Relaxed structures from a DFT study of Sc on Nb's site at the coherent twin boundary on (112) in Nb (Im-3m)

They can include metastable forms and reference structures, such as a clean host or a free molecule. Learned potentials proposed many of the starting structures, and made any amorphous part.

A guest at one site (Nb155Sc), relaxed in r2SCAN with the slip held:
156
Lattice="0 -9.3442 0 8.5832 4.6721 0 0 0 35.1298" pbc="T T T"
Nb 0.495 -7.008 0.643
Nb 3.351 -7.008 0.646
Nb 0.497 -2.336 0.642
Nb 3.361 -2.336 0.645
Nb 6.214 2.336 0.647
Nb 6.218 -2.336 0.651
Nb 2.407 -4.672 1.985
Nb 5.266 -4.675 1.994
Nb 8.132 -4.676 1.991
Nb 2.407 0 1.985
Nb 5.266 0.003 1.994
Nb 8.132 0.004 1.991
Nb 1.444 -7.008 3.345
Nb 1.448 -2.336 3.334
Nb 4.322 -2.336 3.34
Nb 7.171 -2.336 3.335
Nb 4.313 2.336 3.342
Nb 7.166 2.336 3.341
Nb 0.488 -4.669 4.692
Nb 3.351 -4.675 4.691
Nb 6.216 -4.675 4.7
Nb 0.488 -0.003 4.692
Nb 3.351 0.003 4.691
Nb 6.216 0.003 4.7
Nb 2.394 -2.336 6.01
Nb 5.246 -2.336 6.039
Nb 8.085 -2.336 6.01
Nb 8.097 2.336 6.031
Nb 2.394 -7.008 6.057
Nb 5.24 2.336 6.051
Nb 1.472 -4.634 7.336
Nb 1.472 -0.038 7.336
Nb 4.306 -4.67 7.371
Nb 7.169 -4.663 7.382
Nb 4.306 -0.002 7.371
Nb 7.169 -0.009 7.382
Nb 0.602 -2.336 8.747
Nb 3.42 -2.336 8.734
Nb 6.241 -2.336 8.744
Sc 0.593 -7.008 8.755
Nb 3.537 -7.008 8.78
Nb 6.361 2.336 8.767
Nb 2.053 -4.664 10.108
Nb 4.891 -4.667 10.136
Nb 2.053 -0.008 10.108
Nb 4.891 -0.005 10.136
Nb 7.73 -4.669 10.153
Nb 7.73 -0.003 10.153
Nb 2.884 -7.008 11.514
Nb 0.007 -2.336 11.514
Nb 2.864 -2.336 11.512
Nb 5.726 -2.336 11.511
Nb 5.735 2.336 11.508
Nb 8.579 -2.336 11.566
Nb 0.951 -4.675 12.838
Nb 3.81 -4.672 12.839
Nb 6.672 -4.672 12.843
Nb 0.951 0.002 12.838
Nb 3.81 0 12.839
Nb 6.672 0 12.843
Nb 1.928 -7.008 14.188
Nb 1.914 -2.336 14.185
Nb 4.778 -2.336 14.18
Nb 7.641 -2.336 14.206
Nb 4.792 2.336 14.181
Nb 7.645 2.336 14.19
Nb 0.023 -4.671 15.538
Nb 2.881 -4.672 15.535
Nb 5.74 -4.673 15.537
Nb 0.023 -0.001 15.538
Nb 2.881 0 15.535
Nb 5.74 0.001 15.537
Nb 0.985 -7.008 16.892
Nb 3.84 -7.008 16.883
Nb 0.977 -2.336 16.892
Nb 3.84 -2.336 16.882
Nb 6.702 -2.336 16.885
Nb 6.697 2.336 16.888
Nb 1.931 -4.672 18.234
Nb 4.788 -4.671 18.233
Nb 7.649 -4.673 18.231
Nb 1.931 0 18.234
Nb 4.788 -0.001 18.233
Nb 7.649 0.001 18.231
Nb 0.016 -7.008 19.577
Nb 2.875 -7.008 19.576
Nb 0.013 -2.336 19.577
Nb 2.878 -2.336 19.574
Nb 5.739 -2.336 19.575
Nb 5.735 2.336 19.577
Nb 0.973 -4.671 20.929
Nb 3.834 -4.672 20.928
Nb 6.695 -4.672 20.927
Nb 0.973 -0.001 20.929
Nb 3.834 0 20.928
Nb 6.695 0 20.927
Nb 1.931 -7.008 22.281
Nb 1.932 -2.336 22.28
Nb 4.793 -2.336 22.279
Nb 7.653 -2.336 22.28
Nb 4.791 2.336 22.28
Nb 7.653 2.336 22.281
Nb 0.045 -4.672 23.621
Nb 2.906 -4.672 23.622
Nb 5.768 -4.672 23.621
Nb 0.045 0 23.621
Nb 2.906 -0.001 23.622
Nb 5.768 0 23.621
Nb 0.991 -7.008 24.943
Nb 3.851 -7.008 24.944
Nb 0.99 -2.336 24.943
Nb 3.851 -2.336 24.945
Nb 6.712 -2.336 24.945
Nb 6.712 2.336 24.944
Nb 1.834 -4.672 26.323
Nb 4.695 -4.672 26.323
Nb 7.557 -4.672 26.323
Nb 1.834 0 26.323
Nb 4.695 0 26.323
Nb 7.557 0 26.323
Nb 0.403 -7.008 27.685
Nb 3.264 -7.008 27.683
Nb 0.403 -2.336 27.684
Nb 3.264 -2.336 27.685
Nb 6.124 -2.336 27.684
Nb 6.125 2.336 27.685
Nb 2.418 -4.672 29.063
Nb 5.28 -4.672 29.064
Nb 8.141 -4.672 29.064
Nb 2.418 0 29.063
Nb 5.28 0 29.064
Nb 8.141 0 29.064
Nb 1.474 -7.008 30.384
Nb 1.476 -2.336 30.386
Nb 4.336 -2.336 30.387
Nb 7.196 -2.336 30.388
Nb 4.336 2.336 30.385
Nb 7.198 2.336 30.387
Nb 0.499 -4.672 31.727
Nb 3.36 -4.672 31.727
Nb 6.22 -4.673 31.728
Nb 0.499 0 31.727
Nb 3.36 0 31.727
Nb 6.22 0.001 31.728
Nb 2.399 -7.008 33.076
Nb 2.404 -2.336 33.079
Nb 5.264 -2.336 33.079
Nb 8.121 -2.336 33.081
Nb 5.262 2.336 33.079
Nb 8.124 2.336 33.081
Nb 1.446 -4.672 34.43
Nb 4.307 -4.673 34.431
Nb 7.167 -4.674 34.433
Nb 1.446 0 34.43
Nb 4.307 0.001 34.431
Nb 7.167 0.002 34.433

A guest at one site (Nb155Sc), relaxed in r2SCAN with the slip held:
156
Lattice="0 -9.3442 0 8.5832 4.6721 0 0 0 35.1298" pbc="T T T"
Nb 0.496 -7.003 0.644
Nb 3.353 -7.009 0.64
Nb 0.496 -2.341 0.644
Nb 3.353 -2.336 0.64
Nb 6.21 -2.331 0.648
Nb 6.21 2.331 0.648
Nb 2.403 -4.672 1.981
Nb 5.267 -4.672 1.983
Nb 8.124 -4.672 1.973
Nb 2.413 0 2.002
Nb 5.276 0 1.995
Nb 8.122 0 1.991
Nb 1.448 -7.005 3.343
Nb 1.448 -2.339 3.343
Nb 4.309 -2.341 3.34
Nb 7.18 -2.333 3.35
Nb 4.309 2.341 3.34
Nb 7.18 2.333 3.35
Nb 0.478 0 4.62
Nb 0.496 -4.672 4.705
Nb 3.37 -4.672 4.684
Nb 6.222 -4.672 4.697
Nb 3.355 0 4.72
Nb 6.219 0 4.697
Nb 2.405 -6.95 6.021
Nb 2.405 -2.394 6.021
Nb 5.26 -2.346 6.041
Nb 5.26 2.346 6.041
Nb 8.126 -2.358 6.064
Nb 8.126 2.358 6.064
Nb 4.393 0 7.343
Nb 1.435 -4.672 7.38
Nb 4.3 -4.672 7.382
Nb 7.107 -4.672 7.385
Sc 1.473 0 7.375
Nb 7.178 0 7.376
Nb 0.598 -6.966 8.817
Nb 3.46 -7.007 8.756
Nb 0.598 -2.378 8.817
Nb 3.46 -2.337 8.756
Nb 6.317 -2.348 8.755
Nb 6.317 2.348 8.755
Nb 2.032 -4.672 10.14
Nb 4.892 -4.672 10.131
Nb 4.852 0 10.106
Nb 7.722 0 10.13
Nb 7.74 -4.672 10.157
Nb 1.996 0 10.209
Nb 0.004 -6.999 11.517
Nb 2.859 -7.012 11.514
Nb 0.004 -2.345 11.517
Nb 2.859 -2.332 11.514
Nb 5.715 -2.331 11.51
Nb 5.715 2.331 11.51
Nb 0.949 -4.672 12.845
Nb 3.81 -4.672 12.84
Nb 6.662 -4.672 12.844
Nb 3.814 0 12.839
Nb 6.669 0 12.826
Nb 0.944 0 12.853
Nb 1.929 -7.007 14.188
Nb 1.929 -2.337 14.188
Nb 4.785 -2.335 14.182
Nb 7.645 -2.331 14.178
Nb 4.785 2.335 14.182
Nb 7.645 2.331 14.178
Nb 0.021 -4.672 15.536
Nb 2.883 -4.672 15.537
Nb 5.744 -4.672 15.526
Nb 0.024 0 15.531
Nb 2.889 0 15.538
Nb 5.745 0 15.525
Nb 0.982 -7.008 16.885
Nb 3.844 -7.009 16.888
Nb 0.982 -2.336 16.885
Nb 3.844 -2.335 16.888
Nb 6.704 -2.337 16.883
Nb 6.704 2.337 16.883
Nb 1.929 -4.672 18.232
Nb 4.793 -4.672 18.228
Nb 7.653 -4.672 18.227
Nb 1.93 0 18.23
Nb 4.794 0 18.231
Nb 7.652 0 18.229
Nb 0.019 -7.008 19.572
Nb 2.881 -7.008 19.574
Nb 0.019 -2.336 19.572
Nb 2.881 -2.336 19.574
Nb 5.742 -2.336 19.572
Nb 5.742 2.336 19.572
Nb 0.977 -4.672 20.925
Nb 3.838 -4.672 20.926
Nb 6.699 -4.672 20.923
Nb 0.977 0 20.926
Nb 3.838 0 20.927
Nb 6.699 0 20.925
Nb 1.935 -7.008 22.277
Nb 1.935 -2.336 22.277
Nb 4.796 -2.336 22.278
Nb 7.656 -2.336 22.276
Nb 4.796 2.336 22.278
Nb 7.656 2.336 22.276
Nb 0.049 -4.672 23.618
Nb 2.91 -4.672 23.618
Nb 5.771 -4.672 23.619
Nb 0.049 0 23.619
Nb 2.909 0 23.618
Nb 5.771 0 23.62
Nb 0.992 -7.008 24.942
Nb 3.854 -7.008 24.942
Nb 0.992 -2.336 24.942
Nb 3.854 -2.336 24.942
Nb 6.715 -2.336 24.942
Nb 6.715 2.336 24.942
Nb 1.835 -4.672 26.32
Nb 4.697 -4.672 26.321
Nb 7.557 -4.672 26.32
Nb 1.834 0 26.321
Nb 4.697 0 26.32
Nb 7.557 0 26.321
Nb 0.399 -7.008 27.682
Nb 3.26 -7.008 27.681
Nb 0.399 -2.336 27.682
Nb 3.26 -2.336 27.681
Nb 6.122 -2.336 27.682
Nb 6.122 2.336 27.682
Nb 2.417 -4.672 29.062
Nb 5.276 -4.672 29.064
Nb 8.137 -4.672 29.064
Nb 2.417 0 29.06
Nb 5.277 0 29.062
Nb 8.139 0 29.062
Nb 1.471 -7.008 30.383
Nb 1.471 -2.336 30.383
Nb 4.332 -2.336 30.385
Nb 7.192 -2.336 30.385
Nb 4.332 2.336 30.385
Nb 7.192 2.336 30.385
Nb 0.494 -4.672 31.727
Nb 3.357 -4.672 31.727
Nb 6.218 -4.672 31.726
Nb 0.493 0 31.727
Nb 3.354 0 31.724
Nb 6.215 0 31.725
Nb 2.398 -7.009 33.076
Nb 2.398 -2.335 33.076
Nb 5.259 -2.336 33.078
Nb 8.12 -2.336 33.079
Nb 5.259 2.336 33.078
Nb 8.12 2.336 33.079
Nb 1.439 -4.672 34.426
Nb 4.305 -4.672 34.429
Nb 7.166 -4.672 34.438
Nb 1.443 0 34.43
Nb 4.299 0 34.437
Nb 7.159 0 34.428

A guest at one site (Nb155Sc), relaxed in r2SCAN with the slip held:
156
Lattice="0 -9.3442 0 8.5832 4.6721 0 0 0 35.1298" pbc="T T T"
Nb 0.49 -7.008 0.626
Nb 3.362 -7.008 0.645
Nb 0.491 -2.336 0.643
Nb 3.35 -2.336 0.637
Nb 6.218 -2.336 0.642
Nb 6.225 2.336 0.648
Nb 2.403 -4.67 1.983
Nb 5.267 -4.668 1.993
Nb 8.138 -4.672 1.999
Nb 2.403 -0.002 1.983
Nb 5.267 -0.004 1.993
Nb 8.138 0 1.999
Nb 1.435 -7.008 3.287
Nb 1.451 -2.336 3.348
Nb 4.327 -2.336 3.327
Nb 7.17 2.336 3.347
Nb 7.179 -2.336 3.352
Nb 4.31 2.336 3.36
Nb 0.504 -4.689 4.712
Nb 6.23 -4.671 4.708
Nb 3.379 -4.623 4.669
Nb 0.504 0.017 4.712
Nb 3.379 -0.049 4.669
Nb 6.23 -0.001 4.708
Nb 5.303 2.336 6.047
Nb 8.126 2.336 6.042
Sc 2.397 -7.008 6.069
Nb 2.38 -2.336 6.05
Nb 5.22 -2.336 6.055
Nb 8.053 -2.336 6.074
Nb 4.282 -4.696 7.373
Nb 7.149 -4.667 7.379
Nb 1.416 -4.621 7.411
Nb 1.416 -0.051 7.411
Nb 4.282 0.024 7.373
Nb 7.149 -0.005 7.379
Nb 0.591 -7.008 8.753
Nb 3.521 -7.008 8.831
Nb 0.578 -2.336 8.785
Nb 3.461 -2.336 8.761
Nb 6.315 -2.336 8.769
Nb 6.334 2.336 8.771
Nb 2.022 -4.668 10.134
Nb 4.885 -4.666 10.136
Nb 7.748 -4.667 10.132
Nb 2.022 -0.005 10.134
Nb 4.885 -0.006 10.136
Nb 7.748 -0.005 10.132
Nb 0.01 -7.008 11.51
Nb 2.877 -7.008 11.52
Nb 0.004 -2.336 11.53
Nb 2.862 -2.336 11.512
Nb 5.73 -2.336 11.509
Nb 5.731 2.336 11.516
Nb 0.952 -4.674 12.837
Nb 3.815 -4.672 12.839
Nb 6.677 -4.668 12.837
Nb 0.952 0.002 12.837
Nb 3.815 0 12.839
Nb 6.677 -0.004 12.837
Nb 1.929 -7.008 14.179
Nb 1.928 -2.336 14.18
Nb 4.79 -2.336 14.177
Nb 7.649 -2.336 14.178
Nb 4.793 2.336 14.181
Nb 7.649 2.336 14.181
Nb 0.024 -4.673 15.531
Nb 2.885 -4.672 15.532
Nb 5.746 -4.671 15.532
Nb 0.024 0.001 15.531
Nb 2.885 0 15.532
Nb 5.746 -0.001 15.532
Nb 0.981 -7.008 16.883
Nb 3.841 -7.008 16.883
Nb 0.981 -2.336 16.885
Nb 3.84 -2.336 16.883
Nb 6.702 -2.336 16.884
Nb 6.703 2.336 16.883
Nb 1.928 -4.672 18.228
Nb 4.789 -4.672 18.228
Nb 7.65 -4.672 18.227
Nb 1.928 0 18.228
Nb 4.789 0 18.228
Nb 7.65 0 18.227
Nb 0.015 -7.008 19.572
Nb 2.876 -7.008 19.571
Nb 0.015 -2.336 19.571
Nb 2.876 -2.336 19.572
Nb 5.737 -2.336 19.572
Nb 5.737 2.336 19.572
Nb 0.972 -4.672 20.924
Nb 3.833 -4.672 20.924
Nb 6.694 -4.672 20.924
Nb 0.972 0 20.924
Nb 3.833 0 20.924
Nb 6.694 0 20.924
Nb 1.929 -7.008 22.275
Nb 1.929 -2.336 22.276
Nb 4.791 -2.336 22.276
Nb 7.652 -2.336 22.276
Nb 4.79 2.336 22.276
Nb 7.652 2.336 22.276
Nb 0.044 -4.672 23.618
Nb 2.905 -4.672 23.617
Nb 5.766 -4.672 23.618
Nb 0.044 0 23.618
Nb 2.905 0 23.617
Nb 5.766 0 23.618
Nb 0.987 -7.008 24.94
Nb 3.848 -7.008 24.939
Nb 0.988 -2.336 24.94
Nb 3.85 -2.336 24.94
Nb 6.71 -2.336 24.941
Nb 6.71 2.336 24.94
Nb 1.833 -4.673 26.319
Nb 4.694 -4.672 26.319
Nb 7.555 -4.672 26.32
Nb 1.833 0.001 26.319
Nb 4.694 0 26.319
Nb 7.555 0 26.32
Nb 0.401 -7.008 27.684
Nb 3.262 -7.008 27.678
Nb 0.403 -2.336 27.681
Nb 3.264 -2.336 27.68
Nb 6.124 -2.336 27.682
Nb 6.123 2.336 27.681
Nb 2.419 -4.672 29.06
Nb 5.281 -4.672 29.061
Nb 8.141 -4.673 29.062
Nb 2.419 0 29.06
Nb 5.281 -0.001 29.061
Nb 8.141 0.001 29.062
Nb 1.473 -7.008 30.384
Nb 1.473 -2.336 30.383
Nb 4.337 -2.336 30.383
Nb 7.199 -2.336 30.384
Nb 4.334 2.336 30.381
Nb 7.194 2.336 30.384
Nb 0.499 -4.672 31.726
Nb 3.361 -4.672 31.723
Nb 6.222 -4.673 31.725
Nb 0.499 0 31.726
Nb 3.361 0 31.723
Nb 6.222 0.001 31.725
Nb 2.405 -7.008 33.077
Nb 2.402 -2.336 33.071
Nb 5.267 -2.336 33.076
Nb 8.125 -2.336 33.087
Nb 5.263 2.336 33.082
Nb 8.121 2.336 33.076
Nb 1.447 -4.668 34.427
Nb 4.306 -4.672 34.425
Nb 7.163 -4.675 34.437
Nb 1.447 -0.004 34.427
Nb 4.306 0 34.425
Nb 7.163 0.003 34.437

A guest at one site (Nb155Sc), relaxed in r2SCAN with the slip held:
156
Lattice="0 -9.3442 0 8.5832 4.6721 0 0 0 35.1298" pbc="T T T"
Nb 3.381 -6.955 0.619
Nb 3.381 -2.389 0.619
Nb 0.505 -7.026 0.656
Nb 0.505 -2.318 0.656
Nb 6.233 -2.335 0.654
Nb 6.233 2.335 0.654
Nb 2.412 -4.672 2.004
Nb 5.255 -4.672 2.008
Nb 8.064 -4.672 2.004
Sc 2.417 0 2.014
Nb 5.347 0 1.999
Nb 8.151 0 1.999
Nb 1.43 -6.953 3.395
Nb 1.43 -2.392 3.395
Nb 4.305 -2.317 3.357
Nb 7.163 -2.339 3.36
Nb 4.305 2.317 3.357
Nb 7.163 2.339 3.36
Nb 0.486 -4.672 4.738
Nb 3.363 -4.672 4.716
Nb 6.222 -4.672 4.725
Nb 0.496 0 4.707
Nb 6.217 0 4.72
Nb 3.37 0 4.79
Nb 2.386 -7.005 6.073
Nb 2.386 -2.339 6.073
Nb 5.241 -2.34 6.061
Nb 8.11 -2.332 6.065
Nb 5.241 2.34 6.061
Nb 8.11 2.332 6.065
Nb 1.442 -4.672 7.399
Nb 4.306 -4.672 7.392
Nb 7.156 -4.672 7.391
Nb 1.432 0 7.391
Nb 4.299 0 7.401
Nb 7.158 0 7.392
Nb 0.595 -7.008 8.777
Nb 3.454 -7.006 8.772
Nb 0.595 -2.336 8.777
Nb 3.454 -2.338 8.772
Nb 6.321 -2.337 8.765
Nb 6.321 2.337 8.765
Nb 2.023 -4.672 10.137
Nb 4.889 -4.672 10.131
Nb 7.75 -4.672 10.13
Nb 2.025 0 10.136
Nb 4.886 0 10.126
Nb 7.746 0 10.133
Nb 0.007 -7.008 11.513
Nb 2.869 -7.008 11.512
Nb 0.007 -2.336 11.513
Nb 2.869 -2.336 11.512
Nb 5.729 -2.337 11.51
Nb 5.729 2.337 11.51
Nb 0.952 -4.672 12.835
Nb 3.815 -4.672 12.834
Nb 6.673 -4.672 12.833
Nb 0.951 0 12.835
Nb 3.814 0 12.833
Nb 6.673 0 12.832
Nb 1.928 -7.008 14.176
Nb 1.928 -2.336 14.176
Nb 4.788 -2.336 14.175
Nb 7.648 -2.336 14.175
Nb 4.788 2.336 14.175
Nb 7.648 2.336 14.175
Nb 0.024 -4.672 15.528
Nb 2.885 -4.672 15.528
Nb 5.746 -4.672 15.528
Nb 0.023 0 15.527
Nb 2.885 0 15.527
Nb 5.746 0 15.526
Nb 0.98 -7.008 16.879
Nb 3.842 -7.008 16.879
Nb 0.98 -2.336 16.879
Nb 3.842 -2.336 16.879
Nb 6.703 -2.336 16.879
Nb 6.703 2.336 16.879
Nb 1.928 -4.672 18.223
Nb 4.79 -4.672 18.223
Nb 7.65 -4.672 18.223
Nb 1.928 0 18.223
Nb 4.789 0 18.223
Nb 7.65 0 18.223
Nb 0.015 -7.008 19.567
Nb 2.876 -7.008 19.567
Nb 0.015 -2.336 19.567
Nb 2.876 -2.336 19.567
Nb 5.737 -2.336 19.567
Nb 5.737 2.336 19.567
Nb 0.972 -4.672 20.918
Nb 3.833 -4.672 20.918
Nb 6.694 -4.672 20.919
Nb 0.972 0 20.919
Nb 3.833 0 20.919
Nb 6.694 0 20.919
Nb 1.93 -7.008 22.27
Nb 1.93 -2.336 22.27
Nb 4.791 -2.336 22.271
Nb 7.652 -2.336 22.27
Nb 4.791 2.336 22.271
Nb 7.652 2.336 22.27
Nb 0.044 -4.672 23.612
Nb 2.905 -4.672 23.612
Nb 5.766 -4.672 23.613
Nb 0.044 0 23.614
Nb 2.905 0 23.611
Nb 5.766 0 23.612
Nb 0.988 -7.008 24.934
Nb 3.849 -7.009 24.934
Nb 0.988 -2.336 24.934
Nb 3.849 -2.335 24.934
Nb 6.711 -2.337 24.935
Nb 6.711 2.337 24.935
Nb 1.831 -4.672 26.313
Nb 4.694 -4.672 26.314
Nb 7.557 -4.672 26.316
Nb 1.833 0 26.312
Nb 4.693 0 26.313
Nb 7.553 0 26.312
Nb 0.401 -7.006 27.675
Nb 3.264 -7.008 27.675
Nb 0.401 -2.338 27.675
Nb 3.264 -2.336 27.675
Nb 6.124 -2.335 27.675
Nb 6.124 2.335 27.675
Nb 2.42 -4.672 29.051
Nb 5.283 -4.672 29.054
Nb 8.14 -4.672 29.062
Nb 2.42 0 29.054
Nb 5.279 0 29.06
Nb 8.14 0 29.054
Nb 1.476 -7.005 30.376
Nb 1.476 -2.339 30.376
Nb 4.336 -2.335 30.375
Nb 7.194 -2.334 30.383
Nb 4.336 2.335 30.375
Nb 7.194 2.334 30.383
Nb 0.495 -4.672 31.719
Nb 3.355 -4.672 31.714
Nb 6.22 -4.672 31.719
Nb 0.493 0 31.703
Nb 3.365 0 31.722
Nb 6.228 0 31.721
Nb 2.398 -7.006 33.068
Nb 2.398 -2.338 33.068
Nb 5.26 -2.34 33.078
Nb 8.13 -2.335 33.081
Nb 5.26 2.34 33.078
Nb 8.13 2.335 33.081
Nb 1.443 -4.672 34.435
Nb 4.318 -4.672 34.415
Nb 7.168 -4.672 34.432
Nb 1.431 0 34.367
Nb 4.307 0 34.446
Nb 7.162 0 34.426

A guest at one site (Nb155Sc), relaxed in r2SCAN with the slip held:
156
Lattice="0 -9.3442 0 8.5832 4.6721 0 0 0 35.1298" pbc="T T T"
Sc 0.498 -7.008 0.657
Nb 3.429 -7.008 0.657
Nb 0.498 -2.336 0.657
Nb 3.34 -2.336 0.664
Nb 6.15 -2.336 0.656
Nb 6.239 2.336 0.65
Nb 2.403 -4.691 2.004
Nb 5.261 -4.67 2.006
Nb 8.111 -4.728 2.038
Nb 2.403 0.019 2.004
Nb 5.261 -0.002 2.006
Nb 8.111 0.055 2.038
Nb 7.18 -2.336 3.347
Nb 1.471 -7.008 3.434
Nb 1.46 -2.336 3.365
Nb 4.322 -2.336 3.372
Nb 4.316 2.336 3.366
Nb 7.168 2.336 3.385
Nb 0.502 -4.67 4.731
Nb 3.356 -4.67 4.718
Nb 6.226 -4.676 4.719
Nb 0.502 -0.002 4.731
Nb 3.356 -0.002 4.718
Nb 6.226 0.003 4.719
Nb 2.389 -7.008 6.081
Nb 2.39 -2.336 6.07
Nb 5.239 -2.336 6.064
Nb 8.1 -2.336 6.067
Nb 5.246 2.336 6.066
Nb 8.113 2.336 6.076
Nb 1.439 -4.67 7.393
Nb 4.306 -4.671 7.384
Nb 7.162 -4.673 7.394
Nb 1.439 -0.002 7.393
Nb 4.306 -0.001 7.384
Nb 7.162 0.001 7.394
Nb 0.592 -7.008 8.771
Nb 3.455 -7.008 8.763
Nb 0.596 -2.336 8.776
Nb 3.46 -2.336 8.77
Nb 6.319 -2.336 8.761
Nb 6.314 2.336 8.771
Nb 2.026 -4.671 10.133
Nb 4.887 -4.67 10.129
Nb 7.748 -4.671 10.133
Nb 2.026 -0.001 10.133
Nb 4.887 -0.002 10.129
Nb 7.748 -0.001 10.133
Nb 0.009 -7.008 11.511
Nb 2.869 -7.008 11.509
Nb 0.006 -2.336 11.513
Nb 2.869 -2.336 11.511
Nb 5.73 -2.336 11.51
Nb 5.728 2.336 11.51
Nb 0.951 -4.672 12.834
Nb 3.813 -4.672 12.833
Nb 6.673 -4.671 12.834
Nb 0.951 0 12.834
Nb 3.813 0 12.833
Nb 6.673 -0.001 12.834
Nb 1.927 -7.008 14.175
Nb 1.928 -2.336 14.175
Nb 4.787 -2.336 14.175
Nb 7.648 -2.336 14.175
Nb 4.788 2.336 14.174
Nb 7.649 2.336 14.175
Nb 0.023 -4.672 15.526
Nb 2.885 -4.672 15.526
Nb 5.745 -4.672 15.526
Nb 0.023 0 15.526
Nb 2.885 0 15.526
Nb 5.745 0 15.526
Nb 0.98 -7.008 16.878
Nb 3.842 -7.008 16.878
Nb 0.98 -2.336 16.878
Nb 3.842 -2.336 16.879
Nb 6.702 -2.336 16.879
Nb 6.703 2.336 16.878
Nb 1.928 -4.672 18.222
Nb 4.79 -4.672 18.222
Nb 7.651 -4.672 18.222
Nb 1.928 0 18.222
Nb 4.79 0 18.222
Nb 7.651 0 18.222
Nb 0.016 -7.008 19.565
Nb 2.877 -7.008 19.565
Nb 0.016 -2.336 19.565
Nb 2.876 -2.336 19.565
Nb 5.737 -2.336 19.565
Nb 5.737 2.336 19.565
Nb 0.973 -4.672 20.917
Nb 3.834 -4.672 20.918
Nb 6.694 -4.672 20.917
Nb 0.973 0 20.917
Nb 3.834 0 20.918
Nb 6.694 0 20.917
Nb 1.931 -7.008 22.269
Nb 1.93 -2.336 22.268
Nb 4.791 -2.336 22.269
Nb 7.652 -2.336 22.268
Nb 4.792 2.336 22.269
Nb 7.652 2.336 22.268
Nb 0.045 -4.672 23.61
Nb 2.906 -4.673 23.61
Nb 5.767 -4.672 23.611
Nb 0.045 0 23.61
Nb 2.906 0.001 23.61
Nb 5.767 0 23.611
Nb 0.987 -7.008 24.933
Nb 3.85 -7.008 24.934
Nb 0.99 -2.336 24.93
Nb 3.851 -2.336 24.934
Nb 6.71 -2.336 24.935
Nb 6.71 2.336 24.933
Nb 1.831 -4.673 26.31
Nb 4.692 -4.675 26.314
Nb 7.553 -4.673 26.311
Nb 1.831 0.001 26.31
Nb 4.692 0.002 26.314
Nb 7.553 0.001 26.311
Nb 0.404 -7.008 27.673
Nb 3.261 -7.008 27.682
Nb 0.4 -2.336 27.668
Nb 3.265 -2.336 27.673
Nb 6.124 -2.336 27.681
Nb 6.119 2.336 27.673
Nb 2.417 -4.671 29.05
Nb 2.417 -0.001 29.05
Nb 5.273 -4.673 29.06
Nb 8.14 -4.674 29.051
Nb 5.273 0.001 29.06
Nb 8.14 0.002 29.051
Nb 1.479 -7.008 30.377
Nb 1.466 -2.336 30.368
Nb 4.333 -2.336 30.378
Nb 7.19 -2.336 30.363
Nb 4.34 2.336 30.38
Nb 7.19 2.336 30.374
Nb 0.494 -4.67 31.713
Nb 3.353 -4.669 31.724
Nb 6.223 -4.674 31.726
Nb 0.494 -0.002 31.713
Nb 3.353 -0.003 31.724
Nb 6.223 0.002 31.726
Nb 8.109 -2.336 33.009
Nb 2.399 -7.008 33.096
Nb 2.411 -2.336 33.059
Nb 5.263 -2.336 33.078
Nb 5.257 2.336 33.072
Nb 8.119 2.336 33.079
Nb 4.319 -4.674 34.438
Nb 7.176 -4.653 34.439
Nb 1.468 -4.617 34.406
Nb 1.468 -0.055 34.406
Nb 4.319 0.002 34.438
Nb 7.176 -0.019 34.439
